Relaxed structures: CsIrS2

In CsIrS2, every Cs atom was replaced by Li, Na or K. Each began in the structure of CsIrS2, and the atoms and the lattice relaxed within its symmetry.

CsIrS2 (P63/mmc), relaxed in r2SCAN (VASP):
{"group": "P6_3/mmc", "cell": {"a": 3.768, "c": 14.613}, "sites": [["Cs", "2c", "1/3", "2/3", 0.25], ["Ir", "2a", 0, 0, 0], ["S", "4f", "1/3", "2/3", 0.5743]]}

CsIrS2 (P63/mmc), relaxed in vdW-DF-cx (SIESTA):
{"group": "P6_3/mmc", "cell": {"a": 3.762, "c": 14.182}, "sites": [["Cs", "2c", "1/3", "2/3", 0.25], ["Ir", "2a", 0, 0, 0], ["S", "4f", "1/3", "2/3", 0.5759]]}

LiIrS2 (P63/mmc), unstable to distortion according to a learned potential, relaxed in PBEsol (Quantum ESPRESSO):
{"group": "P6_3/mmc", "cell": {"a": 3.588, "c": 11.849}, "sites": [["Ir", "2a", 0, 0, 0], ["Li", "2c", "1/3", "2/3", 0.25], ["S", "4f", "1/3", "2/3", 0.5983]]}

LiIrS2 (P63/mmc), unstable to distortion according to a learned potential, relaxed in vdW-DF-cx (SIESTA):
{"group": "P6_3/mmc", "cell": {"a": 3.595, "c": 11.996}, "sites": [["Ir", "2a", 0, 0, 0], ["Li", "2c", "1/3", "2/3", 0.25], ["S", "4f", "1/3", "2/3", 0.5999]]}

NaIrS2 (P63/mmc), relaxed in PBEsol (Quantum ESPRESSO):
{"group": "P6_3/mmc", "cell": {"a": 3.635, "c": 12.497}, "sites": [["Ir", "2a", 0, 0, 0], ["Na", "2c", "1/3", "2/3", 0.25], ["S", "4f", "1/3", "2/3", 0.5904]]}

NaIrS2 (P63/mmc), relaxed in vdW-DF-cx (SIESTA):
{"group": "P6_3/mmc", "cell": {"a": 3.645, "c": 12.573}, "sites": [["Ir", "2a", 0, 0, 0], ["Na", "2c", "1/3", "2/3", 0.25], ["S", "4f", "1/3", "2/3", 0.5923]]}

KIrS2 (P63/mmc), relaxed in vdW-DF-cx (SIESTA):
{"group": "P6_3/mmc", "cell": {"a": 3.711, "c": 13.203}, "sites": [["Ir", "2a", 0, 0, 0], ["K", "2c", "1/3", "2/3", 0.25], ["S", "4f", "1/3", "2/3", 0.5843]]}
